Relaxed structures: amorphous SiO2/HfO2 with an oxide layer of 75% U and 25% Ac

Each slab has the added oxide between SiO2 below and HfO2 above. Learned potentials melted, quenched and relaxed it. DFT then relaxed only its middle, for up to 12 steps.

A slab (Ac2Hf24O117Si24U6), relaxed in r2SCAN:
173
Lattice="10.5 0 0 0 10.5 0 0 0 31" pbc="T T F"
O 2.996 5.014 5.431
O 5.366 3.873 5.832
O 5.246 6.572 5.771
Si 4.455 5.193 6.134
O 0.257 4.085 6.395
O 7.318 8.254 6.366
Si 1.819 4.564 6.498
O 7.016 1.911 6.57
O 10.146 8.079 6.72
Si 5.887 7.631 6.856
O 3.101 0.407 6.952
O 2.465 3.141 7.019
Si 5.922 2.995 7.092
O 4.772 8.794 7.109
O 1.563 6.036 7.162
Si 8.675 8.676 7.204
O 8.685 10.321 7.253
O 2.119 8.527 7.538
Si 8.118 1.306 7.604
Si 0.922 7.451 7.601
Si 3.167 1.871 7.7
O 9.255 2.443 7.715
Si 3.418 9.474 7.685
O 4.739 2.2 7.848
Si 10.026 3.853 7.849
O 4.248 5.209 7.791
O 6.521 4.073 8.183
O 9.201 5.213 8.249
O 6.17 6.789 8.23
O 8.483 7.932 8.629
Si 5.619 5.339 8.702
O 7.323 1.287 9.019
O 0.644 3.569 9.002
Si 9.276 6.598 9.148
O 0.328 7.123 9.094
O 2.486 1.594 9.155
O 3.622 9.763 9.288
Si 1.671 2.761 9.944
O 5.425 5.162 10.276
Si 7.446 1.548 10.602
O 2.691 3.824 10.632
O 8.821 6.351 10.695
O 8.942 2.078 10.908
Si 3.603 9.521 10.87
O 6.323 2.683 10.965
O 0.968 2.084 11.194
O 7.388 0.125 11.35
O 3.503 7.941 11.256
Si 5.854 4.136 11.456
O 4.96 10.053 11.501
O 2.361 10.247 11.62
Si 10.117 1.565 11.888
Si 2.906 4.315 12.14
O 10.276 10.462 12.101
Si 6.367 9.73 12.215
O 7.022 4.93 12.276
O 2.476 5.842 12.266
O 1.091 8.112 12.314
O 6.75 8.137 12.303
O 4.535 4.07 12.441
Si 2.552 7.415 12.457
Si 1.135 9.728 12.565
U 8.156 6.507 12.755
O 10.088 2.249 13.331
O 7.514 2.289 13.371
O 2.231 3.606 13.43
O 9.166 7.746 13.506
O 6.293 10.268 13.734
O 9.848 4.979 13.856
O 3.093 7.906 13.937
O 1.483 9.952 14.154
O 6.879 6.416 14.678
O 4.372 2.047 14.789
U 0.233 3.555 14.763
O 4.053 5.575 14.875
U 7.227 1.525 14.973
U 4.114 3.809 15.002
Si 2.34 8.875 15.082
O 6.336 3.887 15.248
O 8.771 0.312 15.289
Ac 5.881 8.583 15.425
O 1.009 2.088 15.647
Si 6.818 5.319 15.894
O 3.558 9.505 15.949
O 9.02 2.986 16.007
O 1.258 8.19 16.085
O 1.919 4.392 16.209
O 6.357 0.63 16.374
O 8.225 5.478 16.639
O 5.649 5.559 17.058
Ac 10.254 10.327 17.128
O 7.897 8.849 17.166
O 4.222 3.352 17.295
O 2.242 0.889 17.558
Hf 2.114 2.883 17.585
O 5.344 8.756 17.723
Hf 8.838 3.997 17.769
O 3.155 7.252 17.778
O 10.431 5.633 17.872
U 1.468 6.661 17.897
Hf 3.831 10.222 18.036
Si 5.396 4.251 18.095
O 0.13 2.771 18.173
O 6.893 3.576 18.207
O 0.298 8.295 18.691
U 6.979 9.231 18.863
O 8.588 0.259 19.041
O 5.574 0.43 18.951
O 2.084 4.008 19.305
O 4.758 4.553 19.525
O 3.018 9.24 19.515
O 9.167 4.205 19.795
O 3.542 1.342 19.93
O 8.398 7.923 19.863
O 0.444 1.009 20.236
Hf 0.418 3.043 20.218
O 1.769 6.83 20.202
O 5.731 8.031 20.291
Hf 0.041 7.951 20.715
Hf 5.374 1.004 20.885
O 7.113 2.184 20.921
Hf 8.742 0.721 20.975
Hf 3.427 4.236 20.996
O 6.999 10.08 21.041
Hf 3.345 8.011 21.057
Hf 2.238 0.589 21.228
Hf 7.867 4.025 21.244
O 6.801 5.641 21.339
Hf 7.301 7.48 21.449
O 1.914 2.817 21.482
O 1.587 9.133 21.532
O 9.522 2.628 21.693
O 4.649 2.787 21.696
O 3.98 6.095 21.676
O 9.569 6.416 21.662
O 9.552 9.537 21.693
O 4.221 9.889 21.719
O 3.038 0.882 23.298
O 8.289 0.882 23.288
O 3.039 4.361 23.297
O 8.29 4.36 23.289
O 3.052 7.871 23.293
O 8.303 7.871 23.284
O 0.319 0.873 23.494
O 5.567 0.873 23.493
O 0.32 4.366 23.494
O 5.568 4.366 23.493
O 0.33 7.869 23.484
O 5.578 7.87 23.481
Hf 4.451 2.62 23.784
Hf 9.703 2.619 23.777
Hf 4.463 6.119 23.775
Hf 9.716 6.117 23.771
Hf 4.463 9.62 23.777
Hf 9.715 9.62 23.769
Hf 1.793 0.87 24.885
Hf 7.046 0.871 24.876
Hf 1.795 4.366 24.884
Hf 7.046 4.366 24.877
Hf 1.801 7.868 24.878
Hf 7.053 7.869 24.869
O 3.097 6.118 25.248
O 8.348 6.118 25.239
O 3.097 9.622 25.249
O 8.348 9.622 25.238
O 0.645 2.619 25.307
O 3.089 2.622 25.266
O 5.898 2.62 25.306
O 8.34 2.62 25.257
O 0.656 6.122 25.302
O 5.908 6.124 25.297
O 0.655 9.616 25.3
O 5.909 9.617 25.299

A slab (Ac2Hf24O117Si24U6), relaxed in r2SCAN:
173
Lattice="10.5 0 0 0 10.5 0 0 0 31" pbc="T T F"
O 10.183 8.895 5.468
O 0.717 1.18 5.691
O 9.416 6.224 5.739
O 10.373 3.712 5.817
O 7.665 4.291 6.089
O 4.187 0.811 6.186
O 5.076 3.48 6.231
Si 9.2 7.764 6.234
Si 0.645 10.102 6.163
O 7.568 8.087 6.288
O 2.205 9.547 6.319
O 2.51 2.918 6.368
Si 9.216 4.729 6.393
Si 0.905 2.618 6.494
O 4.89 8.663 6.641
Si 3.995 2.358 6.76
Si 6.223 4.49 6.837
O 5.842 6.102 6.799
Si 3.746 9.859 6.86
Si 6.169 7.696 7.097
O 10.27 10.38 7.497
O 9.73 7.758 7.769
O 9.373 4.705 8.023
O 0.59 2.769 8.114
O 4.166 2.169 8.38
O 6.368 3.982 8.365
Si 9.988 9.17 8.51
O 3.679 10.112 8.48
O 6.127 0.39 8.662
O 6.428 7.874 8.72
Si 10.389 3.931 9.036
Si 4.596 0.791 9.143
O 0.977 9.071 9.131
O 8.571 9.499 9.188
Si 7.494 0.171 9.525
O 8.19 1.641 9.52
O 0.732 5.22 9.597
Si 6.089 4.27 9.93
O 5.664 5.797 10.114
Si 6.62 7.13 10.174
O 9.918 3.26 10.434
O 2.33 7.237 10.385
O 2.975 4.623 10.517
O 8.112 6.829 10.595
Si 1.442 8.602 10.616
O 4.566 0.587 10.716
Si 8.435 2.712 10.704
O 7.491 4.005 10.68
Si 1.813 5.731 10.679
O 5.063 3.283 10.764
O 7.124 10.371 11.076
O 2.3 9.831 11.253
O 2.676 2.039 11.387
Si 3.561 3.414 11.371
O 5.961 7.907 11.5
Si 3.25 0.531 11.646
O 0.216 8.292 11.569
O 8.176 2.045 12.153
O 1.322 5.683 12.255
Si 7.631 0.548 12.43
Ac 9.326 6.797 12.586
O 4.199 6.495 12.847
O 3.479 3.812 12.976
Si 5.594 7.335 12.964
O 8.93 10.248 12.953
O 3.787 0.311 13.156
O 6.406 0.543 13.494
O 6.702 6.39 13.709
U 2.816 5.474 13.948
O 5.276 8.645 13.929
Si 5.068 10.261 13.961
O 10.04 4.713 14.196
Si 9.433 9.943 14.449
O 9.332 8.358 14.667
O 0.41 0.027 14.866
O 2.6 7.044 14.947
O 7.973 3.421 15.021
O 4.761 4.869 15.091
O 4.727 0.057 15.526
O 8.409 0.123 15.523
U 6.617 4.749 15.461
O 1.87 4.652 15.621
U 10.153 4.436 16.008
O 2.214 1.553 16.135
Si 0.716 0.949 16.186
O 10.091 2.156 16.188
O 8.22 5.759 16.214
O 0.231 6.675 16.15
O 5.982 2.437 16.298
Hf 7.911 1.762 16.621
Hf 4.099 1.694 16.716
O 6.375 8.291 16.876
Ac 8.956 8.341 17.121
U 4.589 8.675 17.06
O 2.731 8.754 17.078
O 3.858 6.492 17.27
U 1.77 6.633 17.388
O 6.032 5.083 17.476
O 0.413 0.085 17.556
O 8.347 3.508 17.631
O 0.344 4.688 17.748
O 3.697 3.478 17.918
O 4.219 0.268 17.991
O 7.631 0.335 18.007
O 0.597 7.702 18.403
Hf 7.684 4.915 18.884
U 4.456 4.893 18.998
O 8.57 6.744 19.132
O 4.804 8.579 19.168
O 2.57 6.236 19.4
O 6.114 3.555 19.521
Hf 0.563 0.221 19.574
O 2.306 1.357 19.589
O 9.43 1.52 19.665
O 5.797 6.131 19.72
Hf 7.776 0.225 19.963
O 5.755 0.778 20.023
O 9.525 9.394 19.963
Hf 3.846 10.368 20.04
O 1.975 9.31 20.103
O 8.378 4.244 20.57
O 3.925 3.712 20.762
O 7.251 8.974 20.824
Hf 9.023 7.596 20.924
O 0.707 3.819 20.993
Hf 5.651 2.419 21.122
Hf 2.344 7.565 21.079
Hf 5.658 7.721 21.116
Hf 2.216 2.626 21.168
Hf 9.513 2.826 21.196
O 0.442 6.961 21.498
O 4.076 9.001 21.501
O 0.599 1.223 21.604
O 3.94 1.299 21.643
O 7.578 1.591 21.574
O 3.992 6.472 21.633
O 7.436 6.62 21.686
O 2.25 2.519 23.256
O 5.749 2.516 23.257
O 9.255 2.521 23.258
O 2.248 7.768 23.255
O 5.752 7.765 23.253
O 9.26 7.77 23.256
O 5.748 5.238 23.45
O 9.25 5.241 23.45
O 2.246 5.241 23.453
O 2.251 10.491 23.456
O 5.75 10.488 23.45
O 9.252 10.491 23.455
Hf 0.501 1.106 23.742
Hf 3.999 1.104 23.741
Hf 7.499 1.103 23.742
Hf 0.499 6.358 23.739
Hf 3.997 6.353 23.735
Hf 7.498 6.353 23.737
Hf 2.246 3.768 24.842
Hf 5.746 3.767 24.841
Hf 9.249 3.77 24.842
Hf 2.25 9.017 24.842
Hf 5.75 9.015 24.839
Hf 9.252 9.019 24.844
O 0.499 2.476 25.215
O 3.998 2.471 25.215
O 7.495 2.472 25.213
O 0.499 7.724 25.215
O 4.001 7.72 25.208
O 7.5 7.722 25.208
O 0.495 4.918 25.268
O 3.998 4.913 25.263
O 7.498 4.914 25.264
O 0.502 10.167 25.272
O 4.002 10.161 25.267
O 7.498 10.163 25.267

A slab (Ac2Hf24O117Si24U6), relaxed in r2SCAN:
173
Lattice="10.5 0 0 0 10.5 0 0 0 30" pbc="T T F"
O 1.71 0.561 5.09
O 2.025 3.406 5.217
O 8.828 3.955 5.529
O 2.77 6.049 5.48
O 9.518 6.581 5.47
O 4.935 7.755 5.593
O 2.35 8.626 5.598
O 10.242 9.147 5.564
Si 1.447 2 5.811
O 10.325 1.927 5.934
Si 1.227 9.735 5.933
O 7.623 1.511 6.038
Si 3.375 7.465 6.048
O 7.717 8.217 6.144
Si 2.111 4.739 6.194
Si 8.882 2.516 6.306
Si 9.522 5.212 6.312
Si 9.323 7.994 6.252
Si 6.15 8.318 6.564
O 0.576 4.932 6.692
O 5.924 9.937 6.657
Si 6.875 0.625 7.205
O 2.175 1.933 7.268
O 3.033 4.495 7.489
O 1.116 10.161 7.523
O 8.635 5.38 7.68
O 3.365 7.484 7.673
O 9.944 7.774 7.758
O 8.842 2.826 7.903
O 5.944 7.46 7.944
O 8.086 10.448 8.05
O 5.98 1.523 8.197
Si 1.67 0.915 8.42
Si 8.258 4.146 8.655
Si 4.543 7.228 8.763
Si 0.215 8.71 8.796
O 6.67 3.954 8.878
O 2.937 0.083 9.027
Si 3.395 4.425 9.049
O 4.245 3.092 9.215
Si 5.779 2.667 9.367
O 4.262 5.766 9.366
O 1.591 8.351 9.452
O 0.966 1.718 9.585
O 9.689 9.413 9.742
Si 8.318 10.324 9.663
O 4.274 8.405 9.83
O 2.064 4.176 9.918
Si 2.912 9.259 9.951
O 8.916 4.467 10.083
O 8.778 1.166 10.409
O 7.045 9.688 10.421
Si 1.576 2.83 10.742
O 6.031 2.24 10.879
O 0.232 3.312 11.488
O 2.657 9.635 11.452
Si 9.373 4.152 11.613
O 5.478 6.355 11.737
O 2.575 2.233 11.793
Si 8.808 1.38 12.033
Si 6.54 9.799 11.997
O 8.339 2.962 12.196
O 5.032 10.431 12.285
O 9.465 5.519 12.438
O 7.471 0.541 12.598
O 9.995 0.715 12.845
O 6.737 8.472 12.789
Si 3.617 9.687 12.763
U 5.944 2.401 13.146
O 5.621 4.276 13.238
O 4 8.189 13.244
O 1.255 6.845 13.261
O 9.406 8.022 13.303
U 5.731 6.642 13.475
Si 10.167 6.616 13.505
O 2.625 10.13 13.926
O 10.059 3.313 14.022
Ac 1.836 2.075 14.24
O 4.445 1.93 14.303
Hf 9.712 9.725 14.377
O 3.723 6.078 14.61
Hf 2.398 7.821 14.609
O 7.059 2.273 14.725
O 9.996 5.985 15.024
O 7.534 4.976 15.212
O 6.136 7.151 15.177
O 0.58 8.524 15.288
O 0.335 0.556 15.493
U 9.22 3.857 15.587
O 8.362 9.735 15.689
Si 3.336 5.612 16.151
O 1.928 6.468 16.244
O 0.536 3.318 16.398
O 3.114 4.046 16.361
O 2.869 8.925 16.419
O 2.659 1.339 16.566
O 5.739 9.563 16.639
Ac 5.223 1.504 16.909
Hf 10.475 7.144 16.869
O 8.398 7.18 17.007
Hf 1.332 10.243 16.995
O 4.462 6.326 17.082
U 6.846 5.739 17.208
O 6.011 4.091 17.258
O 8.755 4.415 17.317
Hf 7.561 9.243 17.469
Hf 2.04 2.875 17.732
Hf 4.391 8.431 17.661
O 0.123 8.864 17.793
O 7.166 0.598 18.18
O 6.34 7.705 18.336
O 0.847 1.243 18.528
O 0.241 6.038 18.511
O 3.832 2.599 18.655
O 4.034 10.14 18.731
O 7.366 5.528 19.253
O 3.794 7.699 19.44
O 8.164 9.197 19.518
O 1.407 3.644 19.602
O 7.295 2.546 19.82
Hf 7.345 0.553 20.171
Hf 7.245 7.481 20.341
Hf 0.372 1.96 20.381
U 0.299 5.369 20.416
Hf 4.059 2.497 20.605
O 9.551 3.821 20.611
U 3.913 9.222 20.733
O 5.913 9.165 20.715
Hf 7.159 4.176 20.797
O 5.252 3.957 20.916
O 2.127 9.3 20.909
O 9.187 1.017 21.004
O 5.401 1.095 21.032
O 1.899 6.182 21.003
O 2.196 1.507 21.082
O 9.006 6.465 21.05
O 5.874 6.425 21.187
O 0.353 2.587 22.714
O 3.859 2.583 22.72
O 7.359 2.59 22.725
O 0.358 7.833 22.71
O 3.868 7.831 22.715
O 7.375 7.838 22.719
O 0.361 0.059 22.904
O 3.866 0.056 22.907
O 7.364 0.06 22.914
O 0.363 5.305 22.912
O 3.864 5.304 22.916
O 7.363 5.311 22.922
Hf 2.112 1.171 23.193
Hf 5.614 1.175 23.206
Hf 9.112 1.179 23.199
Hf 2.113 6.418 23.197
Hf 5.614 6.423 23.204
Hf 9.117 6.426 23.201
Hf 0.36 3.834 24.303
Hf 3.86 3.833 24.307
Hf 7.361 3.84 24.312
Hf 0.364 9.087 24.294
Hf 3.866 9.085 24.298
Hf 7.369 9.088 24.304
O 2.105 2.538 24.668
O 5.607 2.54 24.681
O 9.113 2.545 24.677
O 2.111 4.981 24.731
O 5.608 4.984 24.736
O 9.114 4.988 24.732
O 2.114 7.79 24.663
O 5.619 7.791 24.674
O 9.124 7.794 24.676
O 2.115 10.232 24.718
O 5.614 10.232 24.728
O 9.117 10.238 24.726

A slab (Ac2Hf24O117Si24U6), relaxed in r2SCAN:
173
Lattice="10.5 0 0 0 10.5 0 0 0 31" pbc="T T F"
O 8.546 9.016 5.463
O 9.991 1.163 5.66
O 8.214 6.169 5.692
O 1.482 3.083 6.088
O 9.409 3.753 6.105
Si 7.879 7.685 6.226
Si 9.007 10.452 6.214
O 6.736 4.058 6.288
O 7.59 0.715 6.431
Si 10.462 2.546 6.449
O 2.165 5.665 6.372
O 6.249 7.796 6.381
Si 8.198 4.75 6.535
O 4.088 3.887 6.709
O 3.49 7.952 6.675
Si 2.477 4.132 6.856
O 5.176 10.099 6.897
Si 4.969 8.501 7.119
Si 5.566 3.624 7.337
Si 2.273 7.023 7.27
O 0.841 7.789 7.319
Si 6.334 0.602 7.449
O 9.816 9.944 7.539
O 5.664 2.043 7.649
O 8.616 7.689 7.664
O 10.492 2.224 8.031
Si 10.016 8.405 8.04
O 8.33 4.993 8.152
O 2.137 4.033 8.441
O 5.89 4.426 8.736
O 4.992 8.235 8.708
O 6.987 0.029 8.814
O 2.608 6.528 8.795
O 1.353 0.359 9.081
Si 0.195 1.443 9.39
Si 7.31 4.896 9.416
Si 3.684 7.596 9.57
O 0.083 8.613 9.553
O 9.354 0.733 9.949
O 2.77 8.885 9.852
Si 1.748 3.841 10.011
O 7.246 6.4 10.011
Si 1.33 9.555 10.016
Si 7.88 0.08 10.168
O 0.805 2.559 10.376
O 0.854 5.084 10.545
O 7.604 3.77 10.56
O 7.953 9.007 10.626
O 3.106 3.671 10.864
O 4.077 7.002 11.039
Si 8.065 7.422 10.976
O 9.591 6.919 11.057
O 7.19 1.117 11.205
O 1.198 10.114 11.524
Si 6.98 2.681 11.641
Si 0.176 5.935 11.729
O 5.383 2.856 11.814
Si 3.789 2.941 12.154
O 3.191 1.4 12.263
O 1.417 6.767 12.422
O 7.455 7.102 12.443
Si 2.295 0.096 12.634
O 9.823 5.083 12.835
O 3.168 9.244 12.932
U 3.379 7.146 13.029
O 7.746 2.916 13.059
O 3.558 3.865 13.458
O 7.138 9.563 13.536
O 5.251 7.608 13.669
Si 6.855 8.022 13.666
O 1.397 0.472 13.923
O 6.329 4.889 14.246
U 8.199 4.936 14.199
O 2.981 6.595 14.793
O 7.611 7.159 14.864
Ac 7.374 0.983 14.951
O 0.717 8.596 14.995
Si 0.805 10.187 15.199
O 4.999 1.605 15.524
O 9.644 5.54 15.539
O 9.837 0.309 15.656
O 8.066 3.527 15.742
Ac 4.278 4.148 15.709
O 6.987 9.331 16.169
Hf 0.342 7.234 16.444
O 1.678 0.239 16.494
O 5.356 6.721 16.523
O 0.295 2.93 16.724
O 4.225 9.289 16.797
U 7.238 7.669 17.015
U 3.978 0.666 17.142
O 9.32 8.095 17.162
Hf 9.308 4.059 17.314
Hf 10.455 1.154 17.414
O 3.34 2.399 17.39
O 2.921 5.556 17.463
O 1.789 8.117 17.542
Hf 3.797 7.333 17.589
O 0.227 5.544 17.747
O 7.673 5.699 17.731
O 8.627 1.869 17.852
O 5.779 1.114 18.155
O 6.499 8.824 18.578
O 0.261 0.012 19.131
O 5.305 6.635 19.191
O 0.505 3.574 19.297
U 1.602 5.241 19.315
O 3.218 10.315 19.263
Hf 7.136 1.936 19.386
O 8.467 3.855 19.351
O 5.932 3.691 19.498
O 2.964 7.274 19.521
O 3.136 3.962 19.632
O 0.441 7.229 19.571
Hf 1.556 8.973 19.605
Hf 7.086 5.36 19.741
O 7.965 7.39 19.816
O 7.905 10.464 19.804
Si 7.213 8.95 20.095
O 5.567 1.627 20.83
O 5.707 8.961 20.926
Hf 4.181 0.209 21.008
Hf 9.645 0.235 21.018
Hf 4.484 3.44 20.993
Hf 9.754 3.525 21.031
U 4.447 7.07 21.014
O 0.341 5.323 21.12
Hf 9.63 7.174 21.072
O 0.284 9.02 21.242
O 0.235 1.837 21.291
O 8.213 2.036 21.341
O 5.617 5.404 21.358
O 3.168 1.889 21.521
O 8.3 5.414 21.456
O 3.066 5.599 21.505
O 3.055 8.887 21.466
O 8.231 8.907 21.559
O 4.173 0.17 23.149
O 4.174 7.173 23.149
O 9.425 0.172 23.157
O 4.172 3.674 23.15
O 9.422 3.675 23.157
O 9.425 7.171 23.156
O 1.645 0.177 23.348
O 6.897 0.179 23.348
O 1.644 3.677 23.346
O 6.896 3.678 23.349
O 1.646 7.176 23.347
O 6.898 7.178 23.35
Hf 2.759 1.928 23.633
Hf 8.011 1.928 23.64
Hf 2.76 5.427 23.633
Hf 8.012 5.428 23.642
Hf 2.761 8.927 23.634
Hf 8.013 8.928 23.641
Hf 0.177 0.176 24.74
Hf 5.424 0.176 24.734
Hf 0.177 3.676 24.739
Hf 5.425 3.676 24.734
Hf 0.177 7.176 24.739
Hf 5.425 7.177 24.735
O 4.13 1.925 25.104
O 9.381 1.928 25.113
O 4.132 5.428 25.105
O 9.382 5.428 25.116
O 4.131 8.925 25.107
O 9.383 8.924 25.114
O 1.323 1.928 25.161
O 6.571 1.927 25.162
O 1.325 5.426 25.16
O 6.571 5.426 25.162
O 1.323 8.928 25.16
O 6.571 8.929 25.161

A slab (Ac2Hf24O117Si24U6), relaxed in r2SCAN:
173
Lattice="10.5 0 0 0 10.5 0 0 0 31" pbc="T T F"
O 1.194 2.421 5.384
O 9.444 0.815 5.743
O 3.773 2.955 5.809
O 1.853 4.984 5.766
O 1.628 7.661 5.861
O 5.391 8.342 6.018
O 7.312 9.922 6.042
Si 2.246 3.444 6.101
O 3.962 6.274 6.088
O 5.031 0.62 6.158
Si 0.433 1.247 6.205
O 1.341 10.381 6.162
O 9.752 8.802 6.332
Si 2.404 6.354 6.456
O 6.418 5.698 6.588
Si 0.856 8.887 6.6
Si 5.823 9.786 6.631
Si 8.786 10.09 6.595
Si 4.861 2.137 6.716
O 6.269 3.005 6.728
Si 5.295 6.881 6.731
Si 6.443 4.4 7.581
O 0.125 1.775 7.709
O 2.088 3.343 7.7
O 2.34 6.485 8.085
O 1.108 8.76 8.197
O 8.699 10.322 8.21
O 4.353 1.982 8.267
O 5.27 7.155 8.333
O 5.719 9.681 8.26
O 5.158 4.375 8.576
O 7.704 4.504 8.612
Si 0.986 2.712 8.689
Si 1.553 7.498 9.099
Si 5.941 8.342 9.189
O 0.121 3.906 9.336
O 7.532 8.13 9.347
Si 4.59 3.12 9.453
Si 8.393 9.506 9.545
Si 8.956 4.184 9.73
O 0.381 6.647 9.715
O 1.431 1.569 9.772
O 9.786 9.122 10.225
O 3.27 3.631 10.305
O 2.496 8.061 10.314
O 5.7 2.565 10.513
O 8.363 2.891 10.513
O 5.077 8.622 10.494
O 7.517 10.37 10.589
O 9.163 5.351 10.884
O 3.198 0.041 11.01
Si 3.61 8.959 11.094
Si 1.826 0.915 11.203
Si 0.092 6.096 11.2
Si 7.02 2.79 11.454
O 1.23 4.985 11.648
Si 2.407 3.811 11.703
Si 10.194 9.108 11.773
O 0.826 10.289 11.902
O 1.917 2.285 12.107
O 0.018 7.512 12.111
Si 7.48 10.417 12.211
O 6.828 4.171 12.274
O 7.293 1.519 12.479
O 3.846 8.539 12.646
O 8.931 9.695 12.681
O 3.396 4.293 12.874
O 6.259 9.611 12.858
O 6.102 7.038 13.079
Si 5.292 8.418 13.418
U 6.971 5.384 14.031
O 8.948 5.742 14.295
O 2.772 6.451 14.296
Si 3.444 4.925 14.353
O 9.532 1.104 14.722
O 7.175 3.544 14.779
O 4.995 5.068 14.783
O 1.849 9.557 14.845
O 4.936 8.444 15.015
O 6.418 0.479 15.061
O 8.001 8.483 15.088
O 0.06 8.068 15.363
U 10.182 9.976 15.409
O 2.642 4.094 15.469
U 2.553 7.866 15.729
U 7.497 1.761 15.82
O 7.153 6.161 16.02
Hf 9.365 6.516 16.198
U 6.787 8.858 16.516
O 0.84 6.168 16.613
O 8.309 0.037 16.728
O 8.714 2.916 16.776
O 0.577 0.318 16.973
O 3.468 6.432 17.141
O 5.905 2.422 17.179
Hf 2.134 4.771 17.249
O 2.369 8.79 17.318
O 5.574 10.012 17.408
O 8.96 8.044 17.479
Ac 5.871 4.965 17.849
O 0.661 3.548 17.869
O 8.963 5.484 18.005
O 6.52 7.714 18.197
O 3.593 3.852 18.326
O 3.279 0.538 18.556
Hf 5.085 1.26 18.612
Hf 1.355 0.59 18.846
U 9.397 3.455 18.761
O 10.101 1.598 19.312
O 7.502 3.221 19.269
Hf 8.406 7.264 19.266
Ac 3.069 7.744 19.584
O 6.508 0.522 19.751
O 1.886 5.443 19.774
O 1.038 9.336 19.758
O 7.089 5.871 19.879
O 1.886 2.181 20.14
O 4.904 2.591 20.239
Hf 3.185 3.74 20.292
O 9.948 6.965 20.541
O 4.832 8.773 20.53
O 8.509 8.989 20.507
O 10.045 4.154 20.648
O 4.366 5.476 20.604
Hf 6.921 2.168 21.109
Hf 6.533 9.346 21.184
O 8.837 2.007 21.389
Hf 0.7 5.66 21.402
Hf -0.001 8.983 21.436
Hf 0.271 2.226 21.54
Hf 6.043 5.739 21.568
O 0.806 0.326 21.894
O 1.474 7.554 21.94
O 1.725 3.921 22.034
O 6.8 3.988 22.046
O 6.856 7.491 22.077
O 6.734 0.501 22.183
O 0.271 2.216 23.697
O 5.521 2.214 23.698
O 0.269 5.717 23.695
O 5.519 5.717 23.697
O 0.27 9.218 23.695
O 5.519 9.215 23.695
O 2.799 2.208 23.893
O 8.048 2.21 23.893
O 2.798 5.707 23.892
O 8.048 5.708 23.895
O 2.798 9.209 23.892
O 8.048 9.209 23.892
Hf 1.685 0.459 24.181
Hf 6.935 0.458 24.18
Hf 1.685 3.958 24.18
Hf 6.936 3.96 24.182
Hf 1.686 7.459 24.179
Hf 6.935 7.459 24.181
Hf 4.271 2.208 25.282
Hf 9.522 2.209 25.282
Hf 4.27 5.708 25.282
Hf 9.522 5.709 25.28
Hf 4.271 9.207 25.28
Hf 9.521 9.208 25.281
O 0.317 0.463 25.654
O 3.126 0.458 25.707
O 5.567 0.46 25.653
O 8.376 0.459 25.705
O 0.317 3.964 25.651
O 3.125 3.957 25.707
O 5.566 3.963 25.653
O 8.376 3.958 25.709
O 0.317 7.464 25.651
O 3.126 7.457 25.705
O 5.566 7.463 25.654
O 8.377 7.458 25.706
